Relaxed crystal structures

KSrCeBiO6 (F-43m), relaxed in r2SCAN:
{"group": "F-43m", "cell": {"a": 8.57}, "sites": [["K", "4a", 0, 0, 0], ["Sr", "4b", 0.5, 0.5, 0.5], ["Ce", "4c", 0.25, 0.25, 0.25], ["Bi", "4d", 0.75, 0.75, 0.75], ["O", "24g", 0.5067, 0.25, 0.25]]}

BaSrBiSbO6 (F-43m), relaxed in r2SCAN:
{"group": "F-43m", "cell": {"a": 8.525}, "sites": [["Ba", "4a", 0, 0, 0], ["Sr", "4b", 0.5, 0.5, 0.5], ["Sb", "4c", 0.25, 0.25, 0.25], ["Bi", "4d", 0.75, 0.75, 0.75], ["O", "24g", 0.4826, 0.25, 0.25]]}

BaSrZnWO6 (F-43m), relaxed in r2SCAN:
{"group": "F-43m", "cell": {"a": 8.039}, "sites": [["Ba", "4a", 0, 0, 0], ["Sr", "4b", 0.5, 0.5, 0.5], ["W", "4c", 0.25, 0.25, 0.25], ["Zn", "4d", 0.75, 0.75, 0.75], ["O", "24g", 0.4889, 0.25, 0.25]]}

SrLaZnTaO6 (F-43m), relaxed in r2SCAN:
{"group": "F-43m", "cell": {"a": 7.994}, "sites": [["La", "4a", 0, 0, 0], ["Sr", "4b", 0.5, 0.5, 0.5], ["Ta", "4c", 0.25, 0.25, 0.25], ["Zn", "4d", 0.75, 0.75, 0.75], ["O", "24g", 0.4955, 0.25, 0.25]]}

TlSrHfTaO6 (F-43m), relaxed in r2SCAN:
{"group": "F-43m", "cell": {"a": 8.168}, "sites": [["Tl", "4a", 0, 0, 0], ["Sr", "4b", 0.5, 0.5, 0.5], ["Ta", "4c", 0.25, 0.25, 0.25], ["Hf", "4d", 0.75, 0.75, 0.75], ["O", "24g", 0.4943, 0.25, 0.25]]}

TlSrHfTaO6 (R3), relaxed in r2SCAN:
{"group": "R3", "cell": {"a": 5.772, "c": 14.135}, "sites": [["Sr", "3a", 0, 0, 0.262], ["Tl", "3a", 0, 0, 0.7622], ["Hf", "3a", 0, 0, 0.012], ["Ta", "3a", 0, 0, 0.5122], ["O", "9b", 0.16, 0.341, 0.0976], ["O", "9b", 0.8563, 0.6586, 0.9272]]}

SrPbLuTaO6 (R3), relaxed in r2SCAN:
{"group": "R3", "cell": {"a": 5.829, "c": 14.25}, "sites": [["Sr", "3a", 0, 0, 0.262], ["Pb", "3a", 0, 0, 0.7638], ["Lu", "3a", 0, 0, 0.0046], ["Ta", "3a", 0, 0, 0.5038], ["O", "9b", 0.1138, 0.3562, 0.0858], ["O", "9b", 0.8935, 0.655, 0.9113]]}

SrPbLuSbO6 (R3), relaxed in r2SCAN:
{"group": "R3", "cell": {"a": 5.85, "c": 14.082}, "sites": [["Sr", "3a", 0, 0, 0], ["Pb", "3a", 0, 0, 0.4872], ["Lu", "3a", 0, 0, 0.7495], ["Sb", "3a", 0, 0, 0.2509], ["O", "9b", 0.0275, 0.5784, 0.0029], ["O", "9b", 0.1174, 0.3503, 0.8387]]}

SrPbHgWO6 (R3), relaxed in r2SCAN:
{"group": "R3", "cell": {"a": 6.007, "c": 14.171}, "sites": [["Sr", "3a", 0, 0, 0], ["Pb", "3a", 0, 0, 0.4966], ["Hg", "3a", 0, 0, 0.7321], ["W", "3a", 0, 0, 0.2691], ["O", "9b", 0.0668, 0.6325, 0.0372], ["O", "9b", 0.1175, 0.3671, 0.8756]]}

TlSrPbTaO6 (R3), relaxed in r2SCAN:
{"group": "R3", "cell": {"a": 5.916, "c": 14.161}, "sites": [["Sr", "3a", 0, 0, 0], ["Pb", "3a", 0, 0, 0.4904], ["Tl", "3a", 0, 0, 0.7551], ["Ta", "3a", 0, 0, 0.2595], ["O", "9b", 0.0439, 0.603, 0.0228], ["O", "9b", 0.1149, 0.3487, 0.8581]]}

TlSrPbTaO6 (R3), relaxed in r2SCAN:
{"group": "R3", "cell": {"a": 5.844, "c": 14.269}, "sites": [["Sr", "3a", 0, 0, 0.243], ["Tl", "3a", 0, 0, 0.7447], ["Pb", "3a", 0, 0, 0.9939], ["Ta", "3a", 0, 0, 0.4949], ["O", "9b", 0.1474, 0.3467, 0.0833], ["O", "9b", 0.8807, 0.6497, 0.9097]]}

TlSrPbTaO6 (P21), relaxed in r2SCAN:
{"group": "P2_1", "cell": {"a": 5.838, "b": 5.869, "c": 8.239, "beta": 90.2}, "sites": [["Sr", "2a", 0.7436, 0.04, -0.0002], ["Pb", "2a", 0.7606, 0.9885, 0.4987], ["Tl", "2a", 0.7486, 0.5052, 0.7483], ["Ta", "2a", 0.2538, 0.0018, 0.7547], ["O", "2a", 0.8349, 0.4743, 0.0145], ["O", "2a", 0.6707, 0.5052, 0.4816], ["O", "2a", 0.4448, 0.2675, 0.7993], ["O", "2a", 0.0657, 0.7142, 0.7116], ["O", "2a", 0.9707, 0.1864, 0.7149], ["O", "2a", 0.5173, 0.7981, 0.8019]]}
